Relaxed structures: Fm-3m Na2Te(110) on P63/mmc Mg3BN3(10-10)

3 cells of Na2Te(110) on 2 of Mg3BN3(10-10), with [001] along [1-210]; the film is strained by +4.3% and −2.5% in the plane and −0.2% along its normal. The learned potential PET-MAD placed the film on the substrate, for up to three pairs of terminations. DFT then relaxed up to 6 Å on each side of the interface, with the rest of the substrate held and the rest of the film rigid, and the same atoms of each slab alone.

The interface (24 B, 72 Mg, 72 N, 48 Na and 24 Te atoms), relaxed in r2SCAN+rVV10:
240
Lattice="7.0422 0 0 0 15.99 0 0 0 50.4" pbc="T T F"
Mg 3.517 2.034 6.8
Mg 7.038 2.034 6.8
N 3.517 3.999 6.802
N 7.038 3.999 6.802
Mg 3.52 5.965 6.809
Mg 7.041 5.965 6.809
N 1.758 1.241 7.592
N 5.279 1.241 7.592
N 1.761 6.767 7.593
N 5.282 6.767 7.593
Mg 1.758 3.993 7.73
Mg 5.279 3.993 7.73
B 1.76 8.129 7.66
B 5.281 8.129 7.66
B 1.76 15.868 7.663
B 5.281 15.868 7.663
N 1.76 9.441 7.808
N 5.281 9.441 7.808
N 1.761 14.557 7.81
N 5.282 14.557 7.81
Mg 1.76 11.977 7.873
Mg 5.281 11.977 7.873
Mg 0 9.927 8.743
Mg 3.521 9.927 8.743
N -0.001 11.991 8.72
N 3.52 11.991 8.72
Mg 0 14.053 8.733
Mg 3.522 14.053 8.733
Mg 1.759 1.943 9.702
Mg 5.28 1.943 9.702
Mg 1.761 6.052 9.701
Mg 5.282 6.052 9.701
N 1.76 3.998 9.752
N 5.281 3.998 9.752
N 0.001 1.329 10.734
N 3.522 1.329 10.734
N 0.001 6.664 10.734
N 3.522 6.664 10.734
Mg 0 3.997 10.759
Mg 3.521 3.997 10.759
B 3.52 8.004 10.764
B 7.041 8.004 10.764
N 0.001 9.34 10.794
N 3.522 9.34 10.794
Mg 0.001 11.994 10.775
Mg 3.522 11.994 10.775
N 0 14.641 10.79
N 3.521 14.641 10.79
B 3.52 15.978 10.761
B 7.041 15.978 10.761
Mg 1.761 9.959 11.773
Mg 5.282 9.959 11.773
N 1.761 11.992 11.773
N 5.282 11.992 11.773
Mg 1.761 14.026 11.773
Mg 5.282 14.026 11.773
Mg 0 1.964 12.789
Mg 3.521 1.964 12.789
N 0 3.997 12.789
N 3.521 3.997 12.789
Mg 0 6.031 12.789
Mg 3.521 6.031 12.789
B 1.761 0 13.806
B 5.282 0 13.806
N 1.761 1.339 13.806
N 5.282 1.339 13.806
Mg 1.761 3.997 13.806
Mg 5.282 3.997 13.806
N 1.761 6.655 13.806
N 5.282 6.655 13.806
B 1.761 7.995 13.806
B 5.282 7.995 13.806
N 1.761 9.334 13.806
N 5.282 9.334 13.806
Mg 1.761 11.992 13.806
Mg 5.282 11.992 13.806
N 1.761 14.65 13.806
N 5.282 14.65 13.806
Mg 0 9.959 14.822
Mg 3.521 9.959 14.822
N 0 11.992 14.822
N 3.521 11.992 14.822
Mg 0 14.026 14.822
Mg 3.521 14.026 14.822
Mg 1.761 1.964 15.838
Mg 5.282 1.964 15.838
N 1.761 3.997 15.838
N 5.282 3.997 15.838
Mg 1.761 6.031 15.838
Mg 5.282 6.031 15.838
B 0 0 16.855
B 3.521 0 16.855
N 0 1.339 16.855
N 3.521 1.339 16.855
Mg 0 3.997 16.855
Mg 3.521 3.997 16.855
N 0 6.655 16.855
N 3.521 6.655 16.855
B 0 7.995 16.855
B 3.521 7.995 16.855
N 0 9.334 16.855
N 3.521 9.334 16.855
Mg 0 11.992 16.855
Mg 3.521 11.992 16.855
N 0 14.65 16.855
N 3.521 14.65 16.855
Mg 1.761 9.959 17.871
Mg 5.282 9.959 17.871
N 1.761 11.992 17.871
N 5.282 11.992 17.871
Mg 1.761 14.026 17.871
Mg 5.282 14.026 17.871
Mg 0.04 1.967 18.884
Mg 3.525 1.962 18.909
N 0.015 3.998 18.913
N 3.552 3.998 18.914
Mg 0.006 6.03 18.896
Mg 3.567 6.032 18.892
B 5.302 0.072 19.906
N 1.77 1.32 19.914
N 5.324 1.413 19.939
Mg 1.784 4.055 19.928
N 1.789 6.609 19.918
N 5.316 6.661 19.916
B 1.746 7.949 19.907
B 5.301 8 19.907
N 1.702 9.289 19.893
N 5.291 9.34 19.891
Mg 1.712 12.042 19.898
Mg 5.28 11.954 19.888
N 1.71 14.632 19.89
N 5.284 14.723 19.866
B 1.74 15.971 19.904
Mg 5.305 3.934 19.967
Mg 3.485 9.967 20.777
N 3.503 12.012 20.84
N 7.007 11.992 20.931
Mg 3.525 14.048 20.852
Mg 6.989 14.055 20.911
Mg 7.026 9.933 21.009
Mg 1.722 1.937 21.959
Mg 5.433 1.941 22.018
N 1.819 4.001 21.974
Mg 1.942 6.068 21.995
Mg 5.251 6.061 21.958
N 5.328 4.002 22.086
B 3.547 8.183 22.833
N 3.486 9.528 22.793
N 3.492 14.801 22.763
B 3.537 0.154 22.862
N 3.588 1.486 22.919
Mg 0.092 4.299 22.904
N 3.621 6.86 22.866
Mg 3.47 11.807 22.852
Mg 6.971 12.168 22.938
N 0.069 1.232 23.024
Mg 3.527 3.693 23.006
N 0.066 6.474 23.04
N 6.951 14.542 23.047
B 7.025 15.893 23.04
B 7.033 7.809 23.083
N 6.962 9.16 23.095
Mg 1.854 14.004 23.846
Mg 1.718 9.985 23.922
N 1.712 11.998 23.936
Mg 5.044 14.007 23.925
Mg 5.193 9.984 23.966
N 5.22 11.998 24.029
Na 4.455 6.456 25.251
Na 1.064 1.386 25.442
Na 4.505 1.561 25.5
Na 1.067 6.628 25.619
Te 2.677 4.018 25.745
Na 0.102 12.093 25.735
Na 3.582 11.982 25.915
Te 3.035 8.966 26.175
Te 3.025 15.009 26.17
Te 6.352 1.392 28.219
Te 6.344 6.627 28.241
Na 4.547 4.033 28.31
Na 1.01 4.002 28.376
Na 1.046 9.307 28.436
Na 1.043 14.708 28.439
Te 6.309 12.002 28.51
Na 4.743 9.283 28.571
Na 4.744 14.718 28.571
Na 1.072 1.347 30.955
Na 4.546 1.346 30.957
Te 2.81 4.011 30.956
Na 1.072 6.677 30.955
Na 4.546 6.676 30.957
Te 2.81 9.341 30.956
Na 1.072 12.007 30.955
Na 4.546 12.006 30.957
Te 2.81 14.671 30.956
Te 6.331 1.346 33.504
Na 1.025 4.011 33.505
Na 4.593 4.012 33.503
Te 6.331 6.676 33.504
Na 1.025 9.341 33.505
Na 4.593 9.342 33.503
Te 6.331 12.006 33.504
Na 1.025 14.671 33.505
Na 4.593 14.672 33.503
Na 1.072 1.347 36.051
Na 4.546 1.346 36.053
Te 2.81 4.011 36.052
Na 1.072 6.677 36.051
Na 4.546 6.676 36.053
Te 2.81 9.341 36.052
Na 1.072 12.007 36.051
Na 4.546 12.006 36.053
Te 2.81 14.671 36.052
Te 6.331 1.346 38.599
Na 1.025 4.011 38.601
Na 4.593 4.012 38.599
Te 6.331 6.676 38.599
Na 1.025 9.341 38.601
Na 4.593 9.342 38.599
Te 6.331 12.006 38.599
Na 1.025 14.671 38.601
Na 4.593 14.672 38.599
Na 1.053 1.347 41.142
Na 4.552 1.347 41.139
Na 1.053 6.677 41.142
Na 4.552 6.677 41.139
Na 1.053 12.007 41.142
Na 4.552 12.007 41.139
Te 2.804 4.013 41.187
Te 2.804 9.344 41.187
Te 2.804 14.674 41.187
Te 6.32 1.351 43.647
Na 0.845 4.015 43.551
Na 4.748 4.018 43.552
Te 6.32 6.681 43.647
Na 0.845 9.345 43.551
Na 4.748 9.348 43.552
Te 6.32 12.011 43.647
Na 0.845 14.675 43.551
Na 4.748 14.678 43.552

The strained slab of Fm-3m Na2Te(110) alone (48 Na and 24 Te atoms), relaxed in r2SCAN+rVV10:
72
Lattice="7.0422 0 0 0 15.99 0 0 0 32" pbc="T T F"
Te 2.797 4.012 7.136
Te 2.797 9.341 7.136
Te 2.791 14.674 7.137
Na 4.355 1.347 7.239
Na 1.218 1.351 7.219
Na 1.226 6.676 7.232
Na 4.363 6.676 7.224
Na 1.223 12.008 7.225
Na 4.354 12.009 7.23
Te 6.322 1.343 9.594
Na 1.02 4.007 9.638
Na 4.579 4.007 9.635
Te 6.319 6.673 9.593
Na 1.016 9.337 9.637
Na 4.582 9.339 9.634
Te 6.318 12.004 9.591
Na 1.018 14.67 9.638
Na 4.582 14.662 9.637
Na 1.068 1.341 12.173
Na 4.542 1.341 12.175
Te 2.805 4.005 12.173
Na 1.068 6.671 12.173
Na 4.542 6.67 12.175
Te 2.805 9.335 12.173
Na 1.068 12.001 12.173
Na 4.542 12 12.175
Te 2.805 14.665 12.173
Te 6.327 1.341 14.721
Na 1.021 4.005 14.723
Na 4.589 4.006 14.721
Te 6.327 6.67 14.721
Na 1.021 9.335 14.723
Na 4.589 9.336 14.721
Te 6.327 12.001 14.721
Na 1.021 14.665 14.723
Na 4.589 14.666 14.721
Na 1.068 1.341 17.268
Na 4.542 1.341 17.27
Te 2.805 4.005 17.269
Na 1.068 6.671 17.268
Na 4.542 6.67 17.27
Te 2.805 9.335 17.269
Na 1.068 12.001 17.268
Na 4.542 12 17.27
Te 2.805 14.665 17.269
Te 6.327 1.341 19.817
Na 1.021 4.005 19.818
Na 4.589 4.006 19.816
Te 6.327 6.67 19.817
Na 1.021 9.335 19.818
Na 4.589 9.336 19.816
Te 6.327 12.001 19.817
Na 1.021 14.665 19.818
Na 4.589 14.666 19.816
Na 1.049 1.342 22.359
Na 4.548 1.341 22.356
Te 2.8 4.008 22.405
Na 1.049 6.672 22.359
Na 4.548 6.671 22.356
Te 2.8 9.338 22.405
Na 1.049 12.002 22.359
Na 4.548 12.001 22.356
Te 2.8 14.668 22.405
Na 0.841 4.01 24.768
Na 4.744 4.012 24.769
Na 0.841 9.34 24.768
Na 4.744 9.342 24.769
Na 0.841 14.67 24.768
Na 4.744 14.672 24.769
Te 6.316 1.346 24.864
Te 6.316 6.676 24.864
Te 6.316 12.005 24.864
